Relaxed structures from a DFT study of a Ge dangling bond (backed by two Ge and one Si) near the interface of SiO2 on relaxed Si0.25Ge0.75(001)

They can include metastable forms and reference structures, such as a clean host or a free molecule. Learned potentials proposed many of the starting structures, and made any amorphous part.

A reaction's end (Ge70H5O72Si66, charge +1), relaxed in HSE06:
213
Lattice="11.2212 0 0 0 11.2212 0 0.0683 0.5976 30.4881" pbc="T T T"
O 10.511 5.561 0.092
O 11.126 0.328 0.366
O 5.388 9.3 0.449
O 3.559 11.104 0.424
Ge 1.634 7.418 0.459
Si 4.755 4.88 0.698
Si 6.68 6.373 0.727
Ge 6.557 1.138 0.793
Si 0.971 1.494 0.796
Si 10.095 10.364 0.808
Si 9.611 4.476 0.896
Si 5.882 8.361 1.71
Si 2.747 0.364 1.804
Ge 2.878 5.845 1.872
Ge 5.655 3.064 1.988
Ge 0.099 8.645 1.958
Ge 8.398 0.191 2.086
Ge 11.069 3.05 2.101
Ge 8.312 5.759 2.329
Ge 4.185 1.554 3.32
Ge 1.469 4.412 3.334
Ge 4.297 7.273 3.282
Ge 7.03 9.799 3.333
Ge 1.584 10.024 3.314
Ge 9.873 7.274 3.421
Ge 9.752 1.627 3.546
Ge 7.04 4.234 3.646
Si 2.854 3.018 4.746
Si 2.923 8.631 4.747
Ge 5.604 11.297 4.71
Ge 0.06 0.14 4.756
Ge 0.043 5.788 4.781
Ge 5.567 5.779 4.812
Si 8.5 8.616 4.829
Si 8.455 2.945 5.014
Ge 1.465 1.6 6.133
Ge 1.482 7.23 6.125
Ge 7.008 1.492 6.204
Si 4.187 4.369 6.176
Si 9.877 4.394 6.214
Ge 7.072 7.189 6.156
Si 4.232 9.973 6.168
Si 9.869 9.989 6.174
Ge 2.86 0.165 7.555
Ge 0.051 2.993 7.57
Ge 5.598 2.968 7.558
Ge 2.826 5.777 7.565
Ge 8.471 5.778 7.585
Ge 0.038 8.602 7.562
Ge 5.642 8.605 7.553
Ge 8.476 11.345 7.588
Ge 4.216 1.586 9.02
Ge 9.858 1.58 8.992
Ge 7.061 4.342 8.986
Ge 1.451 4.367 9.013
Ge 4.233 7.198 8.978
Ge 9.843 7.208 9.012
Ge 1.463 9.979 9.003
Ge 7.063 9.96 9.009
Si 2.854 3.002 10.405
Si 8.484 2.977 10.377
Ge 11.224 5.747 10.407
Ge 5.62 5.758 10.379
Si 2.866 8.59 10.39
Si 8.444 8.594 10.399
Ge 0.036 11.382 10.418
Ge 5.649 11.385 10.41
Si 9.816 9.967 11.74
Ge 1.472 1.617 11.802
Ge 7.096 1.608 11.787
Si 9.828 4.334 11.775
Si 4.223 4.373 11.768
Ge 1.463 7.164 11.758
Ge 7.038 7.187 11.772
Si 4.246 9.966 11.754
Ge 8.431 5.726 13.142
Ge 11.189 8.549 13.085
Ge 11.249 3.017 13.215
Ge 5.668 3.062 13.156
Ge 2.837 5.722 13.203
Ge 5.593 8.578 13.188
Ge 2.917 11.389 13.15
Ge 8.496 11.372 13.18
Ge 1.4 9.961 14.415
Ge 9.842 7.093 14.548
Ge 4.351 1.612 14.572
Ge 9.848 1.608 14.632
Ge 4.146 7.194 14.638
Ge 7.095 9.927 14.572
Ge 1.455 4.352 14.724
Ge 7.008 4.465 14.681
Si 8.516 8.532 15.922
Si 2.666 8.602 15.917
Ge 0.094 11.354 15.939
Si 2.894 2.879 16.031
Si 8.438 3.026 15.983
Ge 5.766 11.375 15.988
Ge 11.245 5.824 16.129
Ge 5.576 5.923 16.138
Ge 3.778 10.381 17.019
Si 2.052 0.871 17.107
Si 10.318 9.521 17.094
Si 7.221 1.561 17.334
Si 0.835 7.842 17.253
Si 4.274 4.298 17.373
Si 7.075 7.387 17.423
Ge 9.921 4.205 17.483
H 10.943 3.157 17.952
O 8.42 0.912 18.278
O 7.77 6.274 18.368
Si 5.55 2.67 18.534
O 3.311 5.081 18.488
O 6.502 8.54 18.454
H 3.983 10.025 18.488
O 9.893 9.954 18.626
O 1.864 0.825 18.762
O 4.365 1.61 18.95
O 1.016 7.712 18.9
Si 8.895 5.497 19.224
Si 9.011 11.089 19.363
O 0.912 5.23 19.642
Si 2.934 1.596 19.702
O 2.293 3.054 19.843
Si 2.399 4.634 19.752
O 9.955 6.597 19.783
O 6.211 3.176 19.92
Si 6.661 9.162 19.943
Si 0.334 6.706 19.97
O 7.712 10.38 20.022
O 9.973 0.615 20.452
O 8.155 4.816 20.5
O 5.216 9.694 20.475
Si 6.713 4.261 20.983
O 7.153 8.02 20.998
O 5.596 5.426 21.053
O 3.192 1.001 21.163
O 3.003 5.133 21.15
O 3.988 7.518 21.268
O 0.679 7.152 21.478
Si 4.236 5.984 21.702
Si 4.429 9.003 21.72
Si 10.568 11.471 21.923
O 3.136 9.839 22.182
O 10.068 9.959 22.157
O 0.955 11.464 22.166
O 6.859 3.494 22.383
Si 2.562 11.35 22.352
Si 6.938 8.012 22.604
O 5.544 8.808 22.907
O 9.912 1.241 23.01
Si 0.512 6.91 23.061
O 6.894 6.5 23.159
O 4.218 5.84 23.312
O 11.036 5.492 23.386
O 8.15 8.697 23.371
Si 9.672 9.151 23.482
O 10.75 7.999 23.707
O 3.1 0.653 23.789
O 1.931 7.01 23.812
Si 6.58 3.053 23.902
O 5.207 2.226 24.058
Si 9.34 1.959 24.332
O 9.871 3.458 24.337
O 7.731 2.017 24.351
Si 3.208 6.308 24.485
Si 10.138 4.996 24.63
Si 7.176 5.928 24.647
Si 4.084 1.381 24.846
O 6.568 4.426 24.784
O 8.774 5.837 24.823
O 9.686 10.072 24.773
O 2.798 5.009 25.338
O 3.935 7.374 25.454
O 9.827 1.226 25.694
O 3.197 2.433 25.682
O 6.533 6.984 25.71
O 4.747 11.571 25.929
O 10.953 5.135 26.012
Si 10.235 10.916 25.985
O 0.625 10.774 26.118
Si 3.21 3.871 26.388
Si 5.199 7.584 26.435
O 5.223 9.151 26.874
O 4.638 4.184 27.077
Si 4.509 10.576 27.191
O 9.58 10.319 27.345
O 2.911 10.428 27.4
Si 1.425 11.017 27.504
O 2.171 3.838 27.6
Si 10.709 5.054 27.591
O 1.333 1.365 27.824
O 5.033 6.705 27.79
O 9.201 5.532 27.964
O 10.934 3.538 28.155
Si 5.221 5.154 28.215
O 0.543 6.083 28.278
Si 1.175 2.86 28.377
O 6.769 4.703 28.383
O 5.059 11.179 28.633
H 7.641 2.095 28.73
Si 10.289 9.756 28.677
O 0.63 10.217 28.671
H 7.937 1.416 28.854
O 10.309 8.16 28.861
Si 8.05 5.387 29.079
Si 0.128 7.071 29.489
O 4.488 4.983 29.652
O 7.528 6.794 29.742
O 1.565 2.841 29.94
O 9.487 10.404 29.923
O 8.63 4.425 30.276
Si 5.056 11.301 30.253
H 2.712 9.022 30.398
